Relaxed structures from a DFT study of Ru(CH2C(CH)CH2) adsorbed on Al-terminated RuAl(100) precovered with 1.9 tmm per nm²

They can include metastable forms and reference structures, such as a clean host or a free molecule. Learned potentials proposed many of the starting structures, and made any amorphous part.

A slab (Al48C12H17Ru37), relaxed in rev-vdW-DF2 with the first 48 atoms held:
114
Lattice="10.7907 0 0 -4.1503 9.9606 0 0 0 25" pbc="T T F"
Al 0 0 6
Al 4.15 0.83 6
Al 8.3 1.66 6
Al 1.66 2.49 6
Al 5.81 3.32 6
Al -0.83 4.15 6
Al 3.32 4.98 6
Al 7.471 5.81 6
Al 0.83 6.64 6
Al 4.98 7.471 6
Al -1.66 8.3 6
Al 2.49 9.131 6
Ru 2.075 0.415 7.496
Ru 6.225 1.245 7.496
Ru -0.415 2.075 7.496
Ru 3.735 2.905 7.496
Ru 7.886 3.735 7.496
Ru 1.245 4.565 7.496
Ru 5.395 5.395 7.496
Ru -1.245 6.225 7.496
Ru 2.905 7.056 7.496
Ru 7.055 7.886 7.496
Ru 0.415 8.716 7.496
Ru 4.565 9.546 7.496
Al 0 0 8.993
Al 4.15 0.83 8.993
Al 8.3 1.66 8.993
Al 1.66 2.49 8.993
Al 5.81 3.32 8.993
Al -0.83 4.15 8.993
Al 3.32 4.98 8.993
Al 7.471 5.81 8.993
Al 0.83 6.64 8.993
Al 4.98 7.471 8.993
Al -1.66 8.3 8.993
Al 2.49 9.131 8.993
Ru 2.075 0.415 10.489
Ru 6.225 1.245 10.489
Ru -0.415 2.075 10.489
Ru 3.735 2.905 10.489
Ru 7.886 3.735 10.489
Ru 1.245 4.565 10.489
Ru 5.395 5.395 10.489
Ru -1.245 6.225 10.489
Ru 2.905 7.056 10.489
Ru 7.055 7.886 10.489
Ru 0.415 8.716 10.489
Ru 4.565 9.546 10.489
Al 4.164 0.846 11.96
Al 8.289 1.661 11.995
Al 1.656 2.517 11.971
Al 5.84 3.317 11.962
Al -0.807 4.182 12.02
Al 3.299 5.012 11.991
Al 7.505 5.791 11.995
Al 0.829 6.589 12.017
Al 4.952 7.506 11.999
Al -1.685 8.261 11.974
Al 2.518 9.124 11.997
Al 6.615 9.932 11.979
Ru 2.075 0.401 13.382
Ru 5.396 5.432 13.442
Ru 0.406 8.691 13.406
Ru 6.213 1.219 13.534
Ru -0.401 2.071 13.463
Ru 3.736 2.938 13.458
Ru 7.047 7.83 13.521
Ru 7.943 3.72 13.551
Ru 1.293 4.564 13.605
Ru -1.259 6.231 13.619
Ru 2.878 7.065 13.59
Ru 4.546 9.578 13.561
Al 5.826 3.324 14.692
Al 4.038 0.855 14.833
Al -4.102 9.93 14.83
Al 1.702 2.469 14.863
Al 4.951 7.547 14.944
Al -1.666 8.354 14.89
Al 8.342 1.644 15
Al -0.775 4.13 15
Al 3.438 5.002 15.011
Al 7.392 5.75 15.013
Al 0.825 6.618 15.034
Al 2.386 9.147 14.98
Ru 1.929 0.506 16.362
C -0.968 8.894 16.829
C 1.562 9.302 16.938
C 4.193 5.057 17.036
C 6.694 5.565 17.043
C 0.382 8.447 17.032
H 5.509 0.403 17.143
C 8.758 1.672 17.096
C -0.683 3.752 17.094
C 5.306 5.988 17.135
C 0.628 7.02 17.12
C 5.028 7.385 17.067
C -0.763 2.33 17.297
H 4.439 4.021 17.312
H 6.861 4.519 17.339
H -1.685 8.183 17.314
H 7.899 2.265 17.446
H -1.577 4.301 17.423
H -0.241 6.426 17.429
H 4.033 7.698 17.403
H 5.832 8.062 17.383
H 8.705 0.638 17.462
H 0.24 4.215 17.466
C 0.446 1.572 17.565
H 3.306 5.4 17.59
H 7.374 6.235 17.592
H 2.372 8.95 17.597
H 1.54 6.729 17.661
H 0.225 0.611 18.074
H 1.19 2.172 18.12

A slab (Al48C12H17Ru37), relaxed in rev-vdW-DF2 with the first 48 atoms held:
114
Lattice="10.7907 0 0 -4.1503 9.9606 0 0 0 25" pbc="T T F"
Al 0 0 6
Al 4.15 0.83 6
Al 8.3 1.66 6
Al 1.66 2.49 6
Al 5.81 3.32 6
Al -0.83 4.15 6
Al 3.32 4.98 6
Al 7.471 5.81 6
Al 0.83 6.64 6
Al 4.98 7.471 6
Al -1.66 8.3 6
Al 2.49 9.131 6
Ru 2.075 0.415 7.496
Ru 6.225 1.245 7.496
Ru -0.415 2.075 7.496
Ru 3.735 2.905 7.496
Ru 7.886 3.735 7.496
Ru 1.245 4.565 7.496
Ru 5.395 5.395 7.496
Ru -1.245 6.225 7.496
Ru 2.905 7.056 7.496
Ru 7.055 7.886 7.496
Ru 0.415 8.716 7.496
Ru 4.565 9.546 7.496
Al 0 0 8.993
Al 4.15 0.83 8.993
Al 8.3 1.66 8.993
Al 1.66 2.49 8.993
Al 5.81 3.32 8.993
Al -0.83 4.15 8.993
Al 3.32 4.98 8.993
Al 7.471 5.81 8.993
Al 0.83 6.64 8.993
Al 4.98 7.471 8.993
Al -1.66 8.3 8.993
Al 2.49 9.131 8.993
Ru 2.075 0.415 10.489
Ru 6.225 1.245 10.489
Ru -0.415 2.075 10.489
Ru 3.735 2.905 10.489
Ru 7.886 3.735 10.489
Ru 1.245 4.565 10.489
Ru 5.395 5.395 10.489
Ru -1.245 6.225 10.489
Ru 2.905 7.056 10.489
Ru 7.055 7.886 10.489
Ru 0.415 8.716 10.489
Ru 4.565 9.546 10.489
Al 4.168 0.861 11.969
Al 8.291 1.673 12.01
Al 1.67 2.52 11.978
Al 5.85 3.295 11.991
Al -0.829 4.176 12.031
Al 3.29 5.01 11.988
Al 7.499 5.784 11.999
Al 0.809 6.584 12.008
Al 4.961 7.482 11.968
Al -1.67 8.262 11.965
Al 2.519 9.142 11.984
Al 6.616 9.944 11.971
Ru 2.081 0.402 13.379
Ru 5.398 5.365 13.44
Ru 0.415 8.696 13.399
Ru 6.221 1.223 13.55
Ru -0.391 2.072 13.469
Ru 3.763 2.966 13.489
Ru 2.841 7.084 13.544
Ru 7.075 7.854 13.488
Ru 7.903 3.727 13.605
Ru 1.274 4.561 13.603
Ru -1.277 6.224 13.621
Ru 4.552 9.573 13.552
Al 4.966 7.473 14.693
Al 4.051 0.855 14.819
Al -4.088 9.925 14.839
Al 1.723 2.471 14.86
Al -1.64 8.354 14.888
Al 8.363 1.637 15.004
Al 5.83 3.256 14.952
Al -0.797 4.121 15.01
Al 3.398 5.061 14.993
Al 7.356 5.797 15.021
Al 0.8 6.614 15.02
Al 2.391 9.152 14.986
Ru 1.973 0.505 16.354
C -0.936 8.891 16.831
C 4.055 5.298 17.023
C 6.563 5.759 17.046
C 0.411 8.42 17.035
C 1.609 9.25 16.959
C 8.903 1.522 17.076
C 5.679 3.449 17.067
C -0.725 3.718 17.11
C 5.43 4.852 17.133
C 0.623 6.988 17.113
H 5.588 0.347 17.197
C -0.685 2.293 17.298
H 3.891 6.352 17.288
H 6.333 6.801 17.314
H -1.658 8.2 17.335
H 8.981 0.462 17.354
H 4.852 2.793 17.372
H -1.681 4.178 17.398
H -0.265 6.414 17.404
H 8.013 1.974 17.534
H 6.651 3.129 17.451
H 0.133 4.258 17.526
C 0.581 1.643 17.573
H 3.354 4.646 17.568
H 7.431 5.404 17.623
H 1.526 6.664 17.648
H 2.426 8.848 17.581
H 0.437 0.692 18.133
H 1.295 2.315 18.079

A slab (Al48C12H17Ru37), relaxed in rev-vdW-DF2 with the first 48 atoms held:
114
Lattice="10.7907 0 0 -4.1503 9.9606 0 0 0 25" pbc="T T F"
Al 0 0 6
Al 4.15 0.83 6
Al 8.3 1.66 6
Al 1.66 2.49 6
Al 5.81 3.32 6
Al -0.83 4.15 6
Al 3.32 4.98 6
Al 7.471 5.81 6
Al 0.83 6.64 6
Al 4.98 7.471 6
Al -1.66 8.3 6
Al 2.49 9.131 6
Ru 2.075 0.415 7.496
Ru 6.225 1.245 7.496
Ru -0.415 2.075 7.496
Ru 3.735 2.905 7.496
Ru 7.886 3.735 7.496
Ru 1.245 4.565 7.496
Ru 5.395 5.395 7.496
Ru -1.245 6.225 7.496
Ru 2.905 7.056 7.496
Ru 7.055 7.886 7.496
Ru 0.415 8.716 7.496
Ru 4.565 9.546 7.496
Al 0 0 8.993
Al 4.15 0.83 8.993
Al 8.3 1.66 8.993
Al 1.66 2.49 8.993
Al 5.81 3.32 8.993
Al -0.83 4.15 8.993
Al 3.32 4.98 8.993
Al 7.471 5.81 8.993
Al 0.83 6.64 8.993
Al 4.98 7.471 8.993
Al -1.66 8.3 8.993
Al 2.49 9.131 8.993
Ru 2.075 0.415 10.489
Ru 6.225 1.245 10.489
Ru -0.415 2.075 10.489
Ru 3.735 2.905 10.489
Ru 7.886 3.735 10.489
Ru 1.245 4.565 10.489
Ru 5.395 5.395 10.489
Ru -1.245 6.225 10.489
Ru 2.905 7.056 10.489
Ru 7.055 7.886 10.489
Ru 0.415 8.716 10.489
Ru 4.565 9.546 10.489
Al 4.142 0.839 11.943
Al 10.76 0.004 11.964
Al 8.307 1.678 11.976
Al 1.669 2.492 11.957
Al 5.836 3.371 12.011
Al -0.855 4.161 11.994
Al 3.341 5.027 12.022
Al 7.449 5.791 12.024
Al 0.839 6.626 12.004
Al 4.95 7.431 12.02
Al -1.646 8.257 11.967
Al 2.529 9.111 11.982
Ru 2.071 0.381 13.361
Ru 6.198 1.249 13.419
Ru -0.392 2.105 13.488
Ru 3.744 2.93 13.487
Ru 1.253 4.535 13.477
Ru 7.024 7.886 13.464
Ru 0.476 8.727 13.457
Ru 4.575 9.526 13.543
Ru 7.896 3.781 13.624
Ru -1.243 6.203 13.553
Ru 2.884 7.088 13.623
Ru 5.373 5.372 13.668
Al 8.297 1.662 14.724
Al 4.079 0.805 14.809
Al -1.645 8.317 14.78
Al 0.027 0.036 14.869
Al 1.711 2.321 14.863
Al 0.801 6.693 14.944
Al 5.799 3.225 15.024
Al -0.735 4.149 15.019
Al 3.208 4.944 15.028
Al 7.483 5.891 15.036
Al 4.956 7.483 15.01
Al 2.49 9.283 15.053
Ru 2.043 0.148 16.385
C 4.007 0.528 16.891
C 6.425 0.087 17.049
C 5.302 1.068 17.031
C 5.599 2.511 16.984
C -0.047 4.21 17.042
C 2.459 4.676 17.04
C 1.079 5.122 17.136
C 7.411 6.389 17.121
C 0.825 6.525 17.07
C 5.228 7.556 17.118
H -0.127 9.392 17.14
H 0.185 3.171 17.319
H 2.604 3.615 17.296
C 6.647 7.6 17.309
H 7.366 0.524 17.427
H 4.784 3.105 17.42
H 4.763 6.6 17.39
H -0.159 6.865 17.414
H 1.646 7.173 17.394
H 6.544 2.739 17.504
H 6.901 5.488 17.495
H -2.344 6.442 17.483
H 4.667 8.42 17.494
C -3.497 8.882 17.547
H -0.935 4.573 17.581
H 3.138 5.311 17.629
H 2.027 9.17 17.669
H 6.608 9.607 18.01
H -2.578 8.749 18.164

A slab (Al48C8H12Ru36), relaxed in rev-vdW-DF2 with the first 48 atoms held:
104
Lattice="10.7907 0 0 -4.1503 9.9606 0 0 0 25" pbc="T T F"
Al 0 0 6
Al 4.15 0.83 6
Al 8.3 1.66 6
Al 1.66 2.49 6
Al 5.81 3.32 6
Al -0.83 4.15 6
Al 3.32 4.98 6
Al 7.471 5.81 6
Al 0.83 6.64 6
Al 4.98 7.471 6
Al -1.66 8.3 6
Al 2.49 9.131 6
Ru 2.075 0.415 7.496
Ru 6.225 1.245 7.496
Ru -0.415 2.075 7.496
Ru 3.735 2.905 7.496
Ru 7.886 3.735 7.496
Ru 1.245 4.565 7.496
Ru 5.395 5.395 7.496
Ru -1.245 6.225 7.496
Ru 2.905 7.056 7.496
Ru 7.055 7.886 7.496
Ru 0.415 8.716 7.496
Ru 4.565 9.546 7.496
Al 0 0 8.993
Al 4.15 0.83 8.993
Al 8.3 1.66 8.993
Al 1.66 2.49 8.993
Al 5.81 3.32 8.993
Al -0.83 4.15 8.993
Al 3.32 4.98 8.993
Al 7.471 5.81 8.993
Al 0.83 6.64 8.993
Al 4.98 7.471 8.993
Al -1.66 8.3 8.993
Al 2.49 9.131 8.993
Ru 2.075 0.415 10.489
Ru 6.225 1.245 10.489
Ru -0.415 2.075 10.489
Ru 3.735 2.905 10.489
Ru 7.886 3.735 10.489
Ru 1.245 4.565 10.489
Ru 5.395 5.395 10.489
Ru -1.245 6.225 10.489
Ru 2.905 7.056 10.489
Ru 7.055 7.886 10.489
Ru 0.415 8.716 10.489
Ru 4.565 9.546 10.489
Al 4.174 0.849 11.979
Al 8.285 1.673 11.975
Al 1.67 2.503 11.984
Al 5.806 3.304 11.981
Al -0.814 4.192 12.002
Al 3.299 4.964 11.99
Al 7.487 5.791 11.987
Al 0.819 6.616 11.994
Al 4.971 7.495 11.975
Al -1.665 8.292 11.973
Al 2.484 9.123 11.97
Al -4.143 9.945 11.955
Ru -0.419 2.108 13.441
Ru 5.381 5.421 13.442
Ru 2.09 0.432 13.498
Ru 2.925 7.022 13.537
Ru 7.04 7.832 13.526
Ru 0.409 8.715 13.509
Ru 4.556 9.575 13.49
Ru 6.274 1.243 13.56
Ru 3.684 2.913 13.578
Ru 7.922 3.724 13.556
Ru 1.282 4.531 13.607
Ru -1.294 6.224 13.577
Al 5.811 3.337 14.715
Al -4.148 9.958 14.677
Al 4.166 0.843 14.79
Al 0.83 6.629 14.773
Al -1.689 8.315 14.788
Al 2.503 9.109 14.773
Al 4.967 7.548 14.925
Al 8.426 1.668 15.021
Al 1.546 2.433 15.032
Al -0.822 4.204 14.965
Al 3.426 4.989 15.035
Al 7.344 5.745 15.015
C 9.125 1.757 17.059
C 0.851 2.191 17.058
C -0.763 4.056 17.095
C 4.118 5.131 17.075
C 6.625 5.583 17.055
C 4.999 7.442 17.055
C -0.524 2.654 17.161
C 5.248 6.04 17.152
H 0.996 1.134 17.325
H 9.338 0.72 17.356
H 4.342 4.102 17.39
H -1.742 4.406 17.435
H 6.766 4.535 17.356
H 0.064 4.708 17.399
H 4.012 7.787 17.385
H 5.817 8.102 17.366
H 8.244 2.137 17.599
H 1.553 2.828 17.617
H 3.229 5.515 17.598
H 7.324 6.238 17.599
